Relaxed point defects in Zn3I2O9 (R3)

Each is one defect in a periodic cell, named by the atoms that it adds and removes. Nearby atoms may have rearranged, and its site needn't be the most stable one. Unless it was free, the lattice is the bulk crystal's, which may come from another functional.

O in place of one I atom (I15O73Zn24, charge -6, atomic moments summing to 0.9 μB), loosely relaxed in r2SCAN+rVV10:
112
Lattice="-10.4578 0 0 -5.2289 -9.0567 0 -5.2289 -3.0189 14.6059" pbc="T T T"
Zn -10.45 -6.032 0.559
Zn -5.18 -5.963 0.593
Zn -7.803 -1.574 0.586
Zn -2.706 -1.503 0.581
O -13.844 -8.904 1.012
O -6.287 -7.514 1.04
O -11.26 -1.701 1
O -8.63 -8.802 1.118
O -13.774 -6.222 1.14
O -6.072 -4.276 1.091
O -3.701 -3.128 1.079
O -5.894 -1.638 1.052
O -11.59 -7.589 1.178
O -8.538 -6.216 1.194
O -11.235 -4.284 1.208
O -8.96 -3.065 1.152
Zn -15.706 -9.071 1.53
Zn -10.379 -9.063 1.928
Zn -13.115 -4.588 1.971
Zn -7.856 -4.442 1.978
I -12.982 -7.627 2.514
I -7.826 -7.418 2.521
I -10.557 -3.047 2.519
I -5.212 -3.01 2.474
O -11.903 -9.003 3.311
O -7.145 -5.824 3.334
O -12.29 -3.281 3.34
O -9.536 -7.387 3.356
O -12.118 -6.156 3.363
O -9.723 -4.521 3.382
O -4.497 -4.523 3.393
O -6.901 -2.878 3.413
O -4.215 -1.611 3.388
O -6.579 -9.476 3.63
O -9.304 -0.985 3.698
O -15.296 -7.555 3.773
Zn -10.461 -6.035 4.669
Zn -2.433 -1.656 4.802
I -15.657 -9.062 4.898
Zn -7.785 -1.301 4.92
Zn -5.426 -6.134 4.998
I -10.269 -9.102 5.242
I -13.201 -4.654 5.282
I -7.88 -4.355 5.273
O -11.088 -1.475 5.808
O -14.116 -8.912 5.917
O -6.171 -7.828 5.891
O -11.389 -10.295 6.032
O -10.89 -7.575 6.026
O -8.904 -5.662 6.023
O -11.554 -4.883 6.028
O -13.632 -3.06 6.026
O -8.71 -9.413 6.137
O -6.297 -4.751 6.073
O -8.387 -2.869 6.202
O -14.229 -5.813 6.252
I -7.902 -7.621 8.061
I -13.097 -7.49 8.071
I -10.389 -3.036 8.067
O -5.246 -3.023 8.381
O -14.605 -10.825 8.874
O -9.919 -10.826 8.863
O -17.77 -9.136 8.864
O -12.447 -8.935 8.938
O -9.508 -7.451 8.874
O -14.708 -7.241 8.865
O -6.975 -6.331 8.92
O -12.158 -6.175 8.883
O -9.725 -4.514 8.868
O -14.891 -4.127 8.876
O -6.604 -3.167 8.872
O -11.967 -2.89 8.932
Zn -18.587 -10.784 9.696
Zn -12.773 -10.709 9.729
Zn -15.731 -5.712 9.699
Zn -10.466 -6.045 9.969
O -8.927 -9.078 11.217
O -13.863 -5.857 11.213
O -8.68 -5.945 11.244
O -6.222 -4.592 11.238
O -8.603 -3.183 11.21
O -13.846 -3.088 11.241
O -16.435 -10.461 11.284
O -11.329 -10.446 11.252
O -14.106 -8.999 11.285
O -16.536 -7.71 11.277
O -11.277 -7.637 11.255
O -11.439 -4.54 11.252
I -15.695 -9.055 12.194
I -10.505 -9.054 12.168
Zn -7.863 -7.603 12.211
Zn -13.118 -7.515 12.217
I -7.837 -4.569 12.157
I -13.053 -4.499 12.161
Zn -10.413 -2.999 12.214
Zn -5.236 -3.024 12.167
O -9.805 -10.41 13.348
O -14.581 -4.427 13.34
O -7.011 -3.285 13.341
O -17.202 -9.027 13.448
O -12.005 -8.966 13.365
O -9.668 -7.804 13.392
O -12.397 -5.85 13.388
O -7.167 -5.915 13.351
O -9.336 -4.462 13.381
O -12.231 -3.241 13.355
O -14.962 -10.368 13.455
O -14.922 -7.76 13.454
Zn -18.355 -10.593 14.026
Zn -13.028 -10.594 14.026
Zn -15.702 -5.979 14.014
Zn -10.468 -6.037 14.02
